Relaxed surfaces of TaSc7Ti2N10 (P-1)

Miller indices refer to the conventional cell with roughly a = 5.4 Å, b = 6.2 Å, c = 7.0 Å, alpha = 77.1°, beta = 82.6°, gamma = 106.8°. A slab's termination, or an adsorbate's site, needn't be the most stable one. Unless it was free, the lattice is the bulk crystal's, which may come from another functional.

A (103) slab (50 N, 35 Sc, 5 Ta and 10 Ti atoms), relaxed in r2SCAN:
100
Lattice="6.2535 0 0 -0.0137 15.6114 0 0 0 23.8382" pbc="T T F"
N 0.086 0.061 7.467
N 3.085 0.056 7.478
N 0.07 3.072 7.516
N 3.081 3.054 7.481
Sc 1.573 4.715 7.54
Sc 4.728 4.695 7.538
N 3.104 6.297 7.496
N 0.119 9.351 7.519
N 3.046 9.358 7.532
Sc 4.693 10.908 7.519
N 0.043 12.431 7.548
N 3.104 12.424 7.49
Sc 1.582 14.01 7.515
Sc 4.7 14.016 7.545
Sc 4.715 1.563 7.553
N 0.051 6.285 7.557
Sc 4.711 7.795 7.566
Ta 1.582 1.563 7.679
Ti 1.578 7.823 7.703
Ti 1.581 10.875 7.698
N 1.577 1.57 9.641
N 4.746 1.585 9.707
Ti 6.244 3.15 9.748
N 1.518 4.673 9.675
N 4.771 4.674 9.665
Ti 0.004 6.204 9.732
Sc 3.157 6.213 9.712
N 1.566 7.77 9.651
N 4.734 7.768 9.724
Sc 0.006 9.346 9.741
N 1.561 10.933 9.662
N 4.746 10.948 9.673
Ta -0.004 12.495 9.737
Sc 3.151 12.483 9.749
N 1.54 14 9.678
N 4.728 14.016 9.701
Sc 3.184 3.134 9.758
Sc 3.172 9.356 9.752
Sc 3.185 15.571 9.75
Sc 6.238 15.597 9.759
Sc 1.59 1.536 11.898
Ti 4.723 1.56 11.936
N 0.013 3.076 11.868
N 3.176 3.081 11.945
Sc 1.588 4.666 11.903
Sc 4.738 4.655 11.891
N 0.009 6.253 11.866
N 3.189 6.267 11.912
Sc 1.595 7.79 11.919
Ta 4.722 7.79 11.919
N 0.001 9.313 11.926
Sc 1.602 10.913 11.935
Sc 4.706 10.924 11.948
N 0.014 12.499 11.893
Sc 1.601 14.043 11.94
Ti 4.721 14.02 11.903
N 3.206 15.6 11.925
N 6.224 15.591 11.913
N 3.182 9.326 11.972
N 3.178 12.503 11.97
Sc 0.005 0.009 14.088
N 4.716 1.564 14.138
Sc 0.039 3.096 14.089
Ta 3.194 3.085 14.101
Sc 0.018 6.223 14.086
Sc 3.184 6.233 14.098
N 4.71 7.811 14.114
Sc 0.033 9.366 14.126
Ti 3.187 9.376 14.106
Sc 0.006 12.446 14.08
Ti 3.2 12.43 14.09
N 4.698 13.995 14.132
Sc 3.192 15.594 14.079
N 1.65 1.58 14.16
N 1.63 4.647 14.176
N 4.698 4.631 14.165
N 1.624 7.81 14.188
N 1.672 10.907 14.164
N 4.673 10.905 14.173
N 1.613 14.01 14.198
Ti 1.61 4.705 16.14
Ti 1.613 7.757 16.135
Ta 1.608 14.016 16.16
Sc 1.609 1.57 16.323
Sc 4.744 1.563 16.293
N 3.148 3.148 16.29
N 0.086 3.156 16.348
Sc 4.751 4.672 16.319
N 0.144 6.221 16.306
N 3.071 6.228 16.319
Sc 4.733 7.785 16.273
N 0.087 9.282 16.342
N 3.14 9.294 16.281
Sc 1.617 10.865 16.298
Sc 4.716 10.884 16.3
N 3.121 12.507 16.323
Sc 4.729 14.017 16.285
N 0.11 12.526 16.357
N 0.105 15.524 16.361
N 3.104 15.519 16.371

A (120) slab (50 N, 35 Sc, 5 Ta and 10 Ti atoms), relaxed in r2SCAN:
100
Lattice="6.9921 0 0 -0.009 13.9622 0 0 0 23.8414" pbc="T T F"
Sc 6.975 0.032 7.545
N 6.231 2.135 7.535
Sc 1.401 2.796 7.53
N 3.598 3.445 7.525
N 0.637 4.845 7.51
Sc 6.984 6.939 7.539
N 2.087 7.763 7.473
Sc 4.22 8.359 7.54
N 6.372 9.094 7.514
N 3.423 10.437 7.48
Sc 5.605 11.166 7.55
N 0.728 11.772 7.464
Sc 2.821 12.598 7.516
N 4.886 13.343 7.493
N 2.165 0.727 7.561
Sc 2.853 5.553 7.566
N 4.921 6.215 7.556
Ti 4.224 1.431 7.71
Ti 5.609 4.16 7.716
Ta 1.404 9.765 7.673
N 1.387 9.76 9.627
N 0.058 0.012 9.704
Ta 2.097 0.687 9.745
N 4.188 1.381 9.673
N 1.434 2.736 9.682
N 5.608 4.22 9.659
Sc 0.73 4.894 9.739
N 2.849 5.592 9.704
Ti 4.911 6.309 9.736
N 6.958 7.003 9.676
Sc 2.125 7.642 9.731
N 4.266 8.348 9.671
N 5.622 11.126 9.695
N 2.797 12.62 9.676
Sc 4.945 13.241 9.748
Sc 6.318 2.082 9.776
Sc 3.508 3.511 9.757
Ti 6.258 9.052 9.759
Sc 3.555 10.479 9.756
Sc 0.687 11.885 9.754
N 2.097 0.68 11.895
Sc 4.231 1.388 11.933
N 3.526 3.527 11.933
Sc 5.659 4.182 11.941
Ta 2.827 5.583 11.921
N 4.889 6.265 11.88
Sc 6.987 6.983 11.901
N 2.128 7.638 11.908
Sc 4.238 8.379 11.888
N 6.309 9.107 11.855
Sc 1.422 9.777 11.908
N 3.556 10.485 11.947
Ti 5.601 11.167 11.923
N 0.682 11.888 11.912
Sc 2.822 12.564 11.921
N 4.962 13.24 11.93
Ti 0.043 13.96 11.918
N 6.337 2.058 11.986
Sc 1.416 2.786 11.953
N 0.764 4.9 11.962
N 0.031 0.039 14.146
Sc 2.098 0.686 14.085
Ti 6.387 2.113 14.083
Sc 3.528 3.523 14.111
Ti 0.742 4.857 14.105
N 2.804 5.574 14.137
Sc 4.923 6.271 14.102
Sc 2.146 7.655 14.085
Sc 6.327 9.083 14.066
Ta 3.556 10.478 14.097
N 5.595 11.153 14.138
Sc 0.699 11.886 14.094
Sc 4.957 13.242 14.088
N 4.266 1.406 14.214
N 1.387 2.818 14.171
N 5.688 4.163 14.165
N 0.045 6.946 14.182
N 4.219 8.429 14.16
N 1.465 9.784 14.169
N 2.847 12.507 14.166
Ti 0.044 7.005 16.126
Ti 1.429 9.735 16.131
Ta 4.249 1.401 16.169
Sc 0.048 0 16.292
N 6.274 2.071 16.327
Sc 1.433 2.806 16.302
Sc 5.661 4.226 16.302
N 0.733 4.951 16.286
Sc 2.8 5.612 16.276
N 5.016 6.321 16.331
N 2.055 7.72 16.316
Sc 4.252 8.369 16.312
N 6.415 9.03 16.306
N 3.488 10.439 16.28
Sc 5.671 11.133 16.296
N 0.758 11.784 16.348
Sc 2.823 12.53 16.325
N 2.23 0.728 16.361
N 3.566 3.403 16.368
N 4.916 13.355 16.378

A (-221) slab (50 N, 35 Sc, 5 Ta and 10 Ti atoms), relaxed in r2SCAN:
100
Lattice="6.997 0 0 0.039 13.9647 0 0 0 23.859" pbc="T T F"
N 4.838 0.631 7.501
N 0.808 2.05 7.508
Sc 1.423 4.157 7.529
N 6.306 4.883 7.477
Sc 4.231 5.57 7.541
Sc 7.005 7.019 7.538
N 4.946 7.789 7.521
N 3.594 10.546 7.521
N 6.242 11.839 7.509
N 2.239 13.286 7.512
Sc 0.033 0.005 7.568
Sc 5.586 2.782 7.553
N 3.5 3.422 7.561
N 2.135 6.308 7.578
Sc 2.847 8.422 7.552
N 0.657 9.122 7.565
Sc 1.411 11.166 7.582
Ti 2.806 1.41 7.723
Ti 5.658 9.771 7.731
Ta 4.234 12.568 7.693
N 4.232 12.566 9.639
N 0.007 0.006 9.726
N 2.815 1.431 9.663
Sc 0.695 2.13 9.741
N 5.571 2.812 9.706
N 1.467 4.225 9.676
Sc 6.306 4.885 9.733
N 4.17 5.563 9.674
Ta 2.112 6.294 9.728
N 0.077 7.009 9.684
N 2.782 8.357 9.687
N 5.66 9.764 9.673
N 1.42 11.137 9.73
Sc 4.935 0.748 9.77
Ti 3.536 3.519 9.754
Sc 4.932 7.666 9.753
Ti 0.749 9.081 9.774
Sc 3.485 10.431 9.794
Sc 6.378 11.856 9.777
Sc 2.097 13.252 9.775
Ta 0 0 11.929
N 4.934 0.723 11.923
Sc 2.82 1.404 11.9
N 0.671 2.073 11.92
Ti 5.605 2.807 11.93
N 3.546 3.483 11.872
Sc 1.4 4.17 11.928
Sc 4.226 5.564 11.919
N 2.112 6.279 11.859
Sc 0.019 6.982 11.929
Sc 2.81 8.4 11.94
N 0.731 9.105 11.899
Sc 5.636 9.795 11.931
Ti 1.431 11.157 11.929
N 6.365 11.892 11.939
N 2.102 13.242 11.936
N 6.305 4.86 11.96
N 4.924 7.686 12
N 3.49 10.482 11.987
Sc 4.216 12.561 11.959
Sc 4.939 0.713 14.084
Sc 0.658 2.109 14.082
N 5.616 2.827 14.129
Sc 3.551 3.534 14.065
Ti 6.287 4.883 14.085
Sc 2.104 6.299 14.106
Ta 4.924 7.67 14.131
Sc 0.73 9.079 14.126
Ti 3.5 10.446 14.105
Sc 6.341 11.835 14.118
Sc 2.101 13.217 14.089
N 7.029 13.959 14.133
N 2.804 1.399 14.22
N 1.376 4.201 14.186
N 4.254 5.608 14.172
N 6.959 6.955 14.175
N 2.866 8.401 14.185
N 5.569 9.74 14.183
N 1.465 11.153 14.153
N 4.221 12.533 14.196
Ti 1.378 4.193 16.128
Ti 4.23 12.555 16.136
Ta 2.802 1.396 16.166
N 4.797 0.679 16.347
Sc 5.625 2.799 16.277
N 3.442 3.419 16.338
N 6.379 4.842 16.294
Sc 4.189 5.543 16.307
N 2.09 6.176 16.338
Sc 0.031 6.945 16.321
N 4.901 7.656 16.281
Sc 2.805 8.395 16.318
Sc 5.613 9.807 16.33
N 3.536 10.543 16.298
Sc 1.45 11.183 16.306
Sc 7.003 13.96 16.291
N 0.794 2.126 16.35
N 0.73 9.082 16.382
N 6.228 11.915 16.351
N 2.198 13.333 16.358
